Relaxed crystal structures

NbAl3 (I4/mmm), relaxed in PBE:
{"group": "I4/mmm", "cell": {"a": 3.852, "c": 8.635}, "sites": [["Nb", "2a", 0, 0, 0], ["Al", "2b", 0, 0, 0.5], ["Al", "4d", 0, 0.5, 0.25]]}

Ti3Al (I4/mmm), relaxed in PBE:
{"group": "I4/mmm", "cell": {"a": 3.974, "c": 8.482}, "sites": [["Al", "2a", 0, 0, 0], ["Ti", "2b", 0, 0, 0.5], ["Ti", "4d", 0, 0.5, 0.25]]}

ZrAl2Si (I4/mmm), relaxed in PBE:
{"group": "I4/mmm", "cell": {"a": 3.852, "c": 9.096}, "sites": [["Zr", "2a", 0, 0, 0], ["Si", "2b", 0, 0, 0.5], ["Al", "4d", 0, 0.5, 0.25]]}

TiAlSi2 (I4/mmm), relaxed in PBE:
{"group": "I4/mmm", "cell": {"a": 3.807, "c": 7.941}, "sites": [["Ti", "2a", 0, 0, 0], ["Al", "2b", 0, 0, 0.5], ["Si", "4d", 0, 0.5, 0.25]]}

ScTi2Al (I4/mmm), relaxed in PBE:
{"group": "I4/mmm", "cell": {"a": 4.111, "c": 8.63}, "sites": [["Al", "2a", 0, 0, 0], ["Sc", "2b", 0, 0, 0.5], ["Ti", "4d", 0, 0.5, 0.25]]}

Ti2AlSi (I4/mmm), relaxed in PBE:
{"group": "I4/mmm", "cell": {"a": 3.904, "c": 7.965}, "sites": [["Al", "2a", 0, 0, 0], ["Si", "2b", 0, 0, 0.5], ["Ti", "4d", 0, 0.5, 0.25]]}

ScNbAl2 (I4/mmm), relaxed in PBE:
{"group": "I4/mmm", "cell": {"a": 4.133, "c": 8.32}, "sites": [["Nb", "2a", 0, 0, 0], ["Sc", "2b", 0, 0, 0.5], ["Al", "4d", 0, 0.5, 0.25]]}
